Relaxed point defects in AlN (P63mc)

Each is one defect in a periodic cell, named by the atoms that it adds and removes. Nearby atoms may have rearranged, and its site needn't be the most stable one. Unless it was free, the lattice is the bulk crystal's, which may come from another functional.

As in place of one N atom (Al32AsN31), loosely relaxed in r2SCAN:
64
Lattice="7.7672 2.6906 -4.9788 -1.5534 8.0719 -4.9788 7.7672 2.6906 4.9788" pbc="T T T"
N 4.611 9.81 -8.044
N 7.832 9.795 -8.046
Al 6.215 8.99 -7.46
N 7.76 6.338 -5.671
N 3.111 8.952 -5.557
N 6.218 8.981 -5.567
N 9.338 8.959 -5.56
N 10.892 11.652 -5.56
N 4.667 6.276 -5.542
Al 7.764 4.487 -5.373
Al 0.017 7.19 -4.971
Al 3.117 7.171 -4.951
Al 6.223 7.182 -4.978
Al 9.299 7.167 -4.966
Al 4.659 9.834 -4.952
Al 7.78 9.826 -4.95
Al 10.88 9.864 -4.971
Al 12.425 12.582 -4.966
N 1.562 4.473 -3.082
N 4.572 4.47 -3.067
As 7.774 4.483 -3.111
N 10.969 4.467 -3.066
N 3.125 7.167 -3.058
N 9.346 7.248 -3.065
N 12.387 7.201 -3.072
N 6.183 7.261 -3.067
N 7.778 9.844 -3.072
N 4.677 9.867 -3.082
N 10.879 9.864 -3.075
N 13.941 9.89 -3.072
Al 3.055 3.57 -2.464
Al 1.6 6.229 -2.472
Al 4.681 6.268 -2.484
Al 10.858 6.269 -2.481
Al 3.175 8.957 -2.472
Al 6.206 9.024 -2.464
Al 9.351 9.007 -2.47
Al 12.419 8.976 -2.464
Al 10.858 11.617 -2.47
Al 9.58 3.439 -2.36
Al 5.966 3.451 -2.362
Al 7.764 6.564 -2.362
N 1.603 0.87 -0.694
N 13.927 6.257 -0.692
N 3.083 3.573 -0.565
N 4.665 6.277 -0.587
N 10.867 6.271 -0.588
N 6.216 8.998 -0.566
N 9.339 8.976 -0.578
N 6.151 3.562 -0.494
N 9.378 3.556 -0.492
N 7.76 6.347 -0.494
Al 7.763 4.488 -0.054
Al 3.104 1.774 0.008
Al 4.613 4.5 0.036
Al 10.915 4.495 0.029
Al 6.179 7.21 0.036
Al 9.349 7.195 0.027
Al 12.428 7.166 0.002
N 7.759 4.49 1.905
N 10.9 4.489 1.907
Al 6.164 3.585 2.41
Al 9.35 3.572 2.409
Al 7.747 6.325 2.41

As in place of one N atom (Al32AsN31, charge +2, atomic moments summing to 1.3 μB), loosely relaxed in r2SCAN:
64
Lattice="7.7672 2.6906 -4.9788 -1.5534 8.0719 -4.9788 7.7672 2.6906 4.9788" pbc="T T T"
N 7.824 9.793 -8.042
N 4.649 9.863 -8.04
Al 6.226 8.985 -7.446
Al 7.777 4.48 -5.696
N 7.761 6.33 -5.627
N 3.122 8.962 -5.564
N 6.22 8.979 -5.561
N 9.334 8.959 -5.558
N 10.89 11.654 -5.558
N 4.666 6.277 -5.541
Al 4.646 4.49 -4.97
Al 0.023 7.166 -4.967
Al 3.114 7.173 -4.958
Al 6.203 7.187 -4.969
Al 9.315 7.172 -4.97
Al 4.668 9.832 -4.956
Al 7.778 9.821 -4.953
Al 10.876 9.865 -4.972
Al 12.428 12.564 -4.971
As 7.809 4.459 -3.23
N 1.553 4.474 -3.082
N 4.565 4.49 -3.064
N 10.967 4.475 -3.063
N 3.11 7.175 -3.065
N 9.318 7.189 -3.061
N 12.386 7.2 -3.067
N 6.162 7.257 -3.063
N 7.784 9.835 -3.072
N 4.671 9.874 -3.082
N 10.884 9.862 -3.077
N 13.942 9.893 -3.067
Al 3.046 3.571 -2.463
Al 1.603 6.229 -2.472
Al 4.649 6.285 -2.474
Al 10.868 6.263 -2.467
Al 3.175 8.952 -2.472
Al 6.2 9.033 -2.463
Al 9.354 8.997 -2.47
Al 12.419 8.976 -2.456
Al 10.869 11.62 -2.47
Al 9.633 3.41 -2.36
Al 5.887 3.463 -2.332
Al 7.713 6.627 -2.332
N 1.615 0.863 -0.664
N 3.094 3.575 -0.568
N 4.659 6.281 -0.584
N 10.871 6.27 -0.583
N 13.934 6.259 -0.648
N 6.22 8.989 -0.567
N 9.336 8.961 -0.586
N 6.189 3.59 -0.505
N 9.348 3.573 -0.508
N 7.755 6.301 -0.505
Al 3.128 1.782 0.013
Al 4.61 4.516 0.039
Al 7.771 4.484 0.035
Al 10.92 4.499 0.026
Al 6.163 7.205 0.039
Al 9.356 7.188 0.023
N 10.911 4.489 1.906
N 7.766 4.487 2.028
Al 9.406 3.541 2.411
Al 6.124 3.565 2.418
Al 7.743 6.37 2.418

As in place of one N atom (Al32AsN31, charge +4), loosely relaxed in r2SCAN:
64
Lattice="7.7672 2.6906 -4.9788 -1.5534 8.0719 -4.9788 7.7672 2.6906 4.9788" pbc="T T T"
N 7.852 9.784 -8.057
N 4.793 10.066 -7.97
Al 6.298 8.971 -7.415
N 7.782 6.305 -5.627
N 3.145 8.995 -5.587
N 9.362 8.962 -5.558
N 4.677 6.287 -5.516
N 6.247 8.95 -5.549
N 10.913 11.703 -5.54
Al 0.056 7.169 -4.99
Al 3.118 7.183 -4.964
Al 6.234 7.152 -4.959
Al 9.311 7.167 -4.973
Al 7.8 9.821 -4.984
Al 10.879 9.901 -4.969
Al 12.468 12.544 -4.998
Al 4.631 4.536 -4.876
Al 4.702 9.744 -4.924
As 7.32 3.811 -3.471
N 1.521 4.5 -3.113
N 10.92 4.492 -3.08
N 9.315 7.136 -3.07
N 3.111 7.219 -3.071
N 6.198 7.186 -3.061
N 7.8 9.817 -3.111
N 10.903 9.893 -3.076
N 13.929 9.913 -3.078
N 4.47 4.53 -2.988
N 12.376 7.223 -3.005
N 4.691 9.846 -3.038
Al -0.034 3.74 -2.559
Al 9.59 3.416 -2.45
Al 2.971 3.583 -2.483
Al 1.632 6.245 -2.474
Al 4.628 6.32 -2.458
Al 3.151 8.976 -2.459
Al 6.244 8.991 -2.463
Al 9.362 8.967 -2.491
Al 10.847 11.634 -2.472
Al 10.868 6.265 -2.436
Al 7.735 6.509 -2.38
Al 12.426 9.002 -2.415
Al 5.622 3.523 -2.011
Al 0.094 1.809 -0.923
N 1.655 0.864 -0.703
N 3.111 3.585 -0.585
N 9.331 3.589 -0.597
N 4.658 6.319 -0.571
N 7.77 6.279 -0.552
N 10.909 6.291 -0.565
N 6.246 8.993 -0.568
N 9.358 8.968 -0.61
N 6.164 3.607 -0.244
N 14.132 6.379 -0.178
Al 3.127 1.798 -0.003
Al 7.836 4.52 0.014
Al 10.917 4.522 -0.004
Al 6.187 7.207 0.023
Al 9.361 7.204 -0.004
Al 4.495 4.62 0.118
Al 6.161 3.586 1.873
N 10.924 4.503 1.873
N 7.799 4.498 2.049
Al 9.474 3.492 2.399

As in place of one N atom (Al32AsN31, charge -2), loosely relaxed in r2SCAN:
64
Lattice="7.7672 2.6906 -4.9788 -1.5534 8.0719 -4.9788 7.7672 2.6906 4.9788" pbc="T T T"
N 7.731 9.707 -8.151
N 4.62 9.809 -8.022
Al 6.207 8.975 -7.461
Al 8.281 11.365 -7.271
N 7.768 6.317 -5.65
N 4.703 6.255 -5.583
N 3.113 8.941 -5.59
N 6.212 8.973 -5.555
N 9.336 8.893 -5.465
N 10.949 11.687 -5.464
Al 7.782 4.477 -5.319
Al 3.15 7.152 -4.997
Al 6.238 7.171 -4.978
Al 10.857 9.877 -4.983
Al 9.31 7.131 -4.943
Al 4.633 9.818 -4.918
Al 7.792 9.833 -4.949
Al 12.462 12.59 -4.943
N 10.995 4.599 -3.172
N 3.273 7.082 -3.168
N 4.631 4.441 -3.074
N 1.572 4.552 -3.051
N 6.239 7.224 -3.073
N 12.399 7.21 -3.072
N 4.613 9.819 -3.051
N 7.754 9.837 -3.064
N 10.881 9.864 -3.076
N 13.938 9.876 -3.072
As 7.921 4.397 -3.037
N 9.351 7.241 -3.043
Al 3.061 3.612 -2.485
Al 4.735 6.237 -2.501
Al 10.867 6.285 -2.482
Al 6.171 8.999 -2.485
Al 9.34 9.004 -2.494
Al 12.427 8.971 -2.483
Al 10.854 11.628 -2.494
Al 6.029 3.45 -2.354
Al 1.617 6.465 -2.41
Al 7.795 6.509 -2.354
Al 2.978 8.823 -2.41
N 1.606 0.869 -0.723
N 13.949 6.261 -0.671
N 3.092 3.59 -0.607
N 4.668 6.275 -0.594
N 10.871 6.28 -0.576
N 6.206 8.983 -0.607
N 9.349 8.98 -0.611
N 6.143 3.555 -0.476
N 7.762 6.358 -0.476
N 9.329 3.583 -0.384
Al 3.113 1.792 -0.028
Al 4.606 4.494 0.037
Al 7.745 4.498 -0.021
Al 10.915 4.481 0.029
Al 6.18 7.22 0.037
Al 12.444 7.158 0.001
Al 7.773 9.865 -0.028
Al 9.35 7.226 0.06
N 7.728 4.509 1.93
N 10.894 4.512 1.915
Al 6.151 3.55 2.427
Al 9.331 3.583 2.374
Al 7.77 6.354 2.426

As in place of one N atom (Al32AsN31, charge -1, atomic moments summing to 0.4 μB), loosely relaxed in r2SCAN:
64
Lattice="7.7672 2.6906 -4.9788 -1.5534 8.0719 -4.9788 7.7672 2.6906 4.9788" pbc="T T T"
N 7.776 9.737 -8.107
N 4.617 9.808 -8.034
Al 6.212 8.98 -7.458
Al 8.213 11.404 -7.283
N 7.767 6.324 -5.656
N 4.688 6.264 -5.561
N 3.114 8.943 -5.575
N 6.218 8.976 -5.557
N 9.341 8.926 -5.514
N 10.923 11.666 -5.513
Al 7.778 4.48 -5.326
Al 9.309 7.149 -4.955
Al 3.136 7.16 -4.973
Al 6.235 7.174 -4.977
Al 10.874 9.867 -4.974
Al 12.446 12.582 -4.955
Al 4.646 9.823 -4.933
Al 7.789 9.828 -4.943
As 7.89 4.415 -3.071
N 1.571 4.518 -3.062
N 4.611 4.455 -3.07
N 10.991 4.545 -3.128
N 3.203 7.122 -3.112
N 6.217 7.235 -3.07
N 9.35 7.243 -3.056
N 12.397 7.205 -3.069
N 4.642 9.837 -3.062
N 7.766 9.838 -3.063
N 10.881 9.863 -3.076
N 13.942 9.88 -3.069
Al 3.064 3.593 -2.473
Al 4.711 6.251 -2.49
Al 10.865 6.278 -2.48
Al 6.189 9.006 -2.473
Al 9.347 9.003 -2.481
Al 12.425 8.973 -2.472
Al 10.859 11.622 -2.481
Al 6.012 3.454 -2.361
Al 1.605 6.341 -2.443
Al 7.784 6.521 -2.361
Al 3.08 8.895 -2.443
N 1.607 0.868 -0.709
N 13.943 6.258 -0.677
N 3.091 3.58 -0.587
N 4.671 6.274 -0.587
N 10.872 6.273 -0.578
N 6.213 8.988 -0.587
N 9.348 8.978 -0.596
N 6.148 3.555 -0.483
N 7.765 6.353 -0.483
N 9.356 3.568 -0.424
Al 3.111 1.782 -0.011
Al 4.613 4.495 0.038
Al 7.757 4.492 -0.042
Al 10.919 4.487 0.036
Al 6.183 7.214 0.038
Al 9.353 7.211 0.045
Al 12.44 7.161 0.002
Al 7.78 9.871 -0.011
N 7.745 4.499 1.916
N 10.899 4.502 1.916
Al 6.161 3.565 2.421
Al 9.341 3.577 2.392
Al 7.763 6.337 2.421

As in place of one N atom (Al32AsN31, charge +3, atomic moments summing to 0.6 μB), loosely relaxed in r2SCAN:
64
Lattice="7.7672 2.6906 -4.9788 -1.5534 8.0719 -4.9788 7.7672 2.6906 4.9788" pbc="T T T"
N 7.798 9.813 -8.062
N 4.627 9.836 -7.927
Al 6.222 8.971 -7.433
N 7.776 6.336 -5.658
N 6.238 8.954 -5.558
N 9.35 8.973 -5.565
N 4.675 6.272 -5.519
N 3.107 8.953 -5.549
N 10.931 11.71 -5.537
N 6.424 3.713 -5.047
Al 6.224 7.166 -4.971
Al 9.308 7.177 -4.97
Al 4.674 9.731 -4.953
Al 7.786 9.821 -4.985
Al 10.878 9.901 -4.963
Al 3.105 7.166 -4.95
Al 12.468 12.554 -4.854
Al 4.658 4.527 -4.846
As 7.501 4.281 -3.448
N 1.541 4.499 -3.111
N 10.937 4.489 -3.064
N 3.106 7.201 -3.057
N 6.178 7.216 -3.064
N 9.324 7.163 -3.064
N 12.383 7.212 -3.055
N 4.683 9.849 -3.063
N 7.784 9.814 -3.109
N 10.877 9.852 -3.071
N 13.933 9.893 -3.086
N 4.523 4.496 -2.954
Al -0.027 3.737 -2.575
Al 3.004 3.568 -2.462
Al 1.602 6.255 -2.478
Al 10.882 6.271 -2.45
Al 6.217 9.01 -2.451
Al 9.351 8.968 -2.483
Al 10.845 11.597 -2.451
Al 9.577 3.443 -2.442
Al 4.631 6.302 -2.45
Al 7.736 6.548 -2.392
Al 3.161 8.974 -2.449
Al 12.419 8.981 -2.435
Al 5.82 3.436 -2.171
Al 0.099 1.818 -0.909
N 1.651 0.852 -0.719
N 3.075 3.57 -0.57
N 9.341 3.592 -0.583
N 4.655 6.313 -0.572
N 7.772 6.286 -0.555
N 10.933 6.292 -0.566
N 6.223 9 -0.559
N 9.34 8.959 -0.598
N 6.174 3.583 -0.305
Al 3.115 1.783 0.01
Al 7.829 4.515 -0.011
Al 10.933 4.516 0.006
Al 4.519 4.575 0.038
Al 6.177 7.209 0.02
Al 9.373 7.197 -0.001
Al 7.801 9.863 -0.015
Al 6.162 3.581 1.835
N 10.912 4.491 1.879
N 7.789 4.494 2.041
Al 9.463 3.494 2.388

As in place of one N atom (Al78AsN77, charge +1, atomic moments summing to 0.6 μB), loosely relaxed in r2SCAN:
156
Lattice="10.874 2.6906 4.9788 6.2137 5.3813 -9.9575 -1.5534 8.0719 9.9575" pbc="T T T"
Al 8.06 6.095 -7.376
N 10.88 6.275 -5.556
N 4.602 6.249 -5.493
N 7.796 6.259 -5.526
Al 6.2 7.171 -5.003
Al 12.428 7.175 -4.964
Al 4.65 4.453 -4.934
Al 9.342 7.184 -4.945
N 4.658 4.477 -3.05
N 7.756 4.489 -3.052
N 15.472 7.089 -3.068
N 6.203 7.181 -3.099
N 9.315 7.176 -3.055
N 12.404 7.167 -3.058
N 7.755 9.864 -3.073
N 10.828 9.873 -3.085
N 13.875 9.856 -3.07
Al 3.107 3.588 -2.477
Al 6.208 3.582 -2.47
Al 13.934 6.218 -2.48
Al 4.657 6.282 -2.489
Al 7.748 6.287 -2.49
Al 10.856 6.272 -2.462
Al 6.203 8.968 -2.487
Al 9.298 8.972 -2.48
Al 12.342 8.968 -2.482
Al 15.234 8.796 -2.362
N 1.616 0.868 -0.666
N 3.095 3.584 -0.576
N 6.206 3.584 -0.578
N 4.658 6.28 -0.588
N 7.753 6.284 -0.594
N 10.866 6.272 -0.552
N 13.971 6.27 -0.586
N 6.207 8.971 -0.588
N 9.314 8.971 -0.59
N 12.408 8.973 -0.586
N 4.663 11.674 -0.577
N 7.776 11.652 -0.591
N 10.874 11.657 -0.587
N 13.978 11.658 -0.583
Al 3.129 1.79 0.004
Al 4.655 4.488 0.007
Al 7.747 4.497 -0.002
Al 10.87 4.486 0.037
Al 3.114 7.189 0.001
Al 6.205 7.18 0.006
Al 9.298 7.184 -0.011
Al 12.431 7.184 -0.005
Al 4.661 9.873 0.012
Al 7.763 9.861 0.001
Al 10.859 9.868 0.009
Al 13.943 9.878 0.043
Al 6.23 12.545 0.002
Al 9.326 12.553 0.004
Al 12.421 12.557 0.004
As -0.02 1.781 1.847
N 3.203 1.783 1.904
N 4.656 4.488 1.905
N 7.748 4.496 1.895
N 1.592 4.578 1.896
N 3.132 7.206 1.897
N 6.212 7.176 1.905
N 9.3 7.185 1.88
N 12.452 7.198 1.885
N 7.776 9.834 1.898
N 4.666 9.874 1.908
N 10.873 9.862 1.906
N 13.974 9.88 1.926
N 6.273 12.466 1.9
N 9.335 12.548 1.908
N 12.429 12.554 1.905
N 15.526 12.562 1.914
N 10.88 4.488 2.007
Al 9.262 3.559 2.435
Al 10.876 6.365 2.412
Al 3.104 3.589 2.492
Al 6.203 3.588 2.494
Al 4.663 6.282 2.493
Al 7.759 6.285 2.493
Al 1.588 6.351 2.491
Al 3.117 8.983 2.492
Al 6.213 8.967 2.495
Al 9.322 8.967 2.493
Al 12.429 8.984 2.503
Al 7.812 11.596 2.499
Al 4.66 11.66 2.502
Al 10.883 11.653 2.499
Al 13.977 11.668 2.51
Al 9.396 14.341 2.502
Al 12.439 14.34 2.501
N 10.875 6.363 4.3
N -0.008 3.623 4.409
N 3.098 3.583 4.39
N 6.205 3.584 4.393
N 9.292 3.576 4.351
Al 10.905 4.517 4.398
N 1.56 6.287 4.388
N 4.66 6.28 4.391
N 7.771 6.277 4.397
N 3.111 8.972 4.388
N 6.216 8.97 4.395
N 9.316 8.985 4.39
N 12.429 8.99 4.396
N 4.657 11.665 4.403
N 7.77 11.66 4.398
N 10.871 11.664 4.397
N 13.981 11.675 4.402
N 12.425 14.349 4.399
Al 1.569 4.498 4.999
Al 4.652 4.489 4.975
Al 7.749 4.487 4.991
Al 3.114 7.183 4.984
Al 6.211 7.177 4.985
Al 9.311 7.197 4.971
Al 12.432 7.201 4.976
Al 1.564 9.863 4.975
Al 4.663 9.864 4.983
Al 7.762 9.871 4.989
Al 10.871 9.875 4.986
Al 6.214 12.531 5.018
Al 9.321 12.554 4.997
Al 12.422 12.552 4.991
Al 13.976 15.237 4.995
N 0.006 7.148 6.864
N 3.103 7.179 6.881
N 6.206 7.177 6.883
N 9.26 7.273 6.87
N 1.578 9.875 6.865
N 4.661 9.87 6.881
N 7.737 9.905 6.888
N 10.865 9.878 6.894
N 12.406 12.523 6.89
N 9.308 12.558 6.901
Al 0.073 8.927 7.399
Al 1.562 6.27 7.473
Al 4.653 6.282 7.471
Al 7.754 6.279 7.475
Al 10.858 6.631 7.536
Al 3.121 8.968 7.472
Al 6.206 8.97 7.47
Al 9.277 9.038 7.472
Al 7.752 11.679 7.496
Al 10.855 11.66 7.491
N 3.12 8.965 9.37
N 6.215 8.967 9.368
N 9.313 8.975 9.368
N 7.765 11.669 9.407
N 10.863 11.661 9.403
Al 9.293 7.189 9.985
Al 4.668 9.864 9.964
Al 7.759 9.861 9.959
Al 10.874 9.853 9.952
N 4.698 9.87 11.861
N 7.773 9.851 11.854
Al 9.326 8.969 12.459
